Relaxed crystal structures

TaNb2O3 (P4/mmm), relaxed in r2SCAN:
{"group": "P4/mmm", "cell": {"a": 4.199, "c": 4.246}, "sites": [["Ta", "1c", 0.5, 0.5, 0], ["Nb", "2e", 0, 0.5, 0.5], ["O", "2f", 0, 0.5, 0], ["O", "1b", 0, 0, 0.5]]}

Ti2TaO2N (Amm2), relaxed in r2SCAN:
{"group": "Amm2", "cell": {"a": 2.85, "b": 8.9, "c": 5.012}, "sites": [["Ta", "2a", 0, 0, 0], ["N", "2a", 0, 0, 0.4002], ["O", "4d", 0, 0.1999, 0.8052], ["Ti", "4e", 0.5, 0.3393, -0.0025]]}

Ti2TaO2N (Amm2), relaxed in PBEsol:
{"group": "Amm2", "cell": {"a": 2.828, "b": 8.854, "c": 4.987}, "sites": [["Ta", "2a", 0, 0, 0], ["N", "2a", 0, 0, 0.4021], ["O", "4d", 0, 0.2005, 0.805], ["Ti", "4e", 0.5, 0.339, -0.0017]]}

Ti2TaO3 (P-62m), relaxed in r2SCAN:
{"group": "P-62m", "cell": {"a": 5.036, "c": 2.928}, "sites": [["Ta", "1a", 0, 0, 0], ["Ti", "2d", "1/3", "2/3", 0.5], ["O", "3f", 0.3995, 0, 0]]}

TiO (P-62m), relaxed in r2SCAN:
{"group": "P-62m", "cell": {"a": 4.978, "c": 2.868}, "sites": [["Ti", "1a", 0, 0, 0], ["Ti", "2d", "1/3", "2/3", 0.5], ["O", "3f", 0.3944, 0, 0]]}

TiTa2O3 (P4/mmm), relaxed in r2SCAN:
{"group": "P4/mmm", "cell": {"a": 4.171, "c": 4.138}, "sites": [["Ti", "1c", 0.5, 0.5, 0], ["Ta", "2e", 0, 0.5, 0.5], ["O", "2f", 0, 0.5, 0], ["O", "1b", 0, 0, 0.5]]}

Ti2TaO2N (P3121), relaxed in r2SCAN:
{"group": "P3_121", "cell": {"a": 5.078, "c": 8.538}, "sites": [["Ta", "3a", 0.0036, 0, "1/3"], ["N", "3a", 0.3996, 0, "1/3"], ["O", "6c", 0.006, 0.3999, 0.3318], ["Ti", "6c", 0.3405, 0.672, 0.1666]]}

Ti2TaO2N (Pm), relaxed in r2SCAN:
{"group": "Pm", "cell": {"a": 5.005, "b": 2.917, "c": 5.074, "beta": 119.51}, "sites": [["Ti", "1a", 0, 0, 0], ["N", "1a", 0.393, 0, -0.0001], ["O", "1a", 0.0037, 0, 0.3925], ["O", "1a", 0.6115, 0, 0.6071], ["Ta", "1b", 0.3357, 0.5, 0.6775], ["Ti", "1b", 0.6575, 0.5, 0.3227]]}

Ti3TaO3N (P-62m), relaxed in r2SCAN:
{"group": "P-62m", "cell": {"a": 10.112, "c": 2.854}, "sites": [["Ti", "1a", 0, 0, 0], ["Ta", "3f", 0.5015, 0, 0], ["O", "3f", 0.1967, 0, 0], ["N", "3f", 0.6993, 0, 0], ["O", "6j", 0.5023, 0.2004, 0], ["Ti", "6k", 0.1688, 0.3304, 0.5], ["Ti", "2d", "1/3", "2/3", 0.5]]}

Ti7Ta2O7N2 (Amm2), relaxed in r2SCAN:
{"group": "Amm2", "cell": {"a": 8.55, "b": 8.82, "c": 5.005}, "sites": [["Ti", "2a", 0, 0, 0], ["Ta", "4c", 0.3344, 0, 0.0027], ["O", "2a", 0, 0, 0.3958], ["N", "4c", 0.3322, 0, 0.4023], ["O", "4d", 0, 0.1969, 0.8043], ["O", "8f", 0.3334, 0.2003, 0.8072], ["Ti", "8f", 0.1675, 0.3358, 0.0008], ["Ti", "4e", 0.5, 0.34, -0.001]]}

Ti3TaO2 (P-6m2), relaxed in r2SCAN:
{"group": "P-6m2", "cell": {"a": 2.917, "c": 10.053}, "sites": [["Ti", "1a", 0, 0, 0], ["O", "2i", "2/3", "1/3", 0.1323], ["Ti", "2h", "1/3", "2/3", 0.2674], ["Ta", "1b", 0, 0, 0.5]]}

Ti3TaO3N (Amm2), relaxed in r2SCAN:
{"group": "Amm2", "cell": {"a": 11.402, "b": 8.84, "c": 5.006}, "sites": [["Ti", "2a", 0, 0, 0], ["Ta", "4c", 0.2503, 0, 0.0028], ["Ta", "2b", 0.5, 0, 0.0022], ["O", "2a", 0, 0, 0.3962], ["N", "4c", 0.249, 0, 0.4023], ["N", "2b", 0.5, 0, 0.4026], ["O", "4d", 0, 0.1969, 0.8045], ["O", "8f", 0.2499, 0.2001, 0.8077], ["O", "4e", 0.5, 0.2004, 0.8063], ["Ti", "8f", 0.1255, 0.3359, 0.0009], ["Ti", "8f", 0.3749, 0.3395, -0.0007]]}

Ti3TaO3N (Pmm2), relaxed in r2SCAN:
{"group": "Pmm2", "cell": {"a": 2.854, "b": 17.659, "c": 5.004}, "sites": [["Ti", "1a", 0, 0, 0], ["O", "1a", 0, 0, 0.3935], ["O", "2g", 0, 0.0961, 0.8021], ["Ti", "2h", 0.5, 0.081, 0.5001], ["Ta", "2g", 0, 0.2482, 0.4974], ["N", "2g", 0, 0.2479, 0.8977], ["O", "2g", 0, 0.1473, 0.3034], ["O", "2g", 0, 0.3488, 0.302], ["Ti", "2h", 0.5, 0.1663, 0.9945], ["Ti", "2h", 0.5, 0.3288, 0.9943], ["Ta", "1b", 0, 0.5, -0.0032], ["N", "1b", 0, 0.5, 0.3973], ["O", "2g", 0, 0.3992, 0.8021], ["Ti", "2h", 0.5, 0.4191, 0.4945]]}

Ti3TaO3N (P4mm), relaxed in r2SCAN:
{"group": "P4mm", "cell": {"a": 4.031, "c": 17.273}, "sites": [["Ti", "1b", 0.5, 0.5, 0], ["Ta", "1b", 0.5, 0.5, 0.2408], ["Ta", "1b", 0.5, 0.5, 0.4953], ["Ta", "1b", 0.5, 0.5, 0.75], ["O", "2c", 0.5, 0, 0.0006], ["O", "2c", 0.5, 0, 0.2413], ["O", "2c", 0.5, 0, 0.4951], ["O", "2c", 0.5, 0, 0.7491], ["Ti", "2c", 0.5, 0, 0.1182], ["Ti", "2c", 0.5, 0, 0.368], ["Ti", "2c", 0.5, 0, 0.6219], ["Ti", "2c", 0.5, 0, 0.8785], ["O", "1a", 0, 0, 0.1205], ["N", "1a", 0, 0, 0.3678], ["N", "1a", 0, 0, 0.6223], ["N", "1a", 0, 0, 0.8756]]}
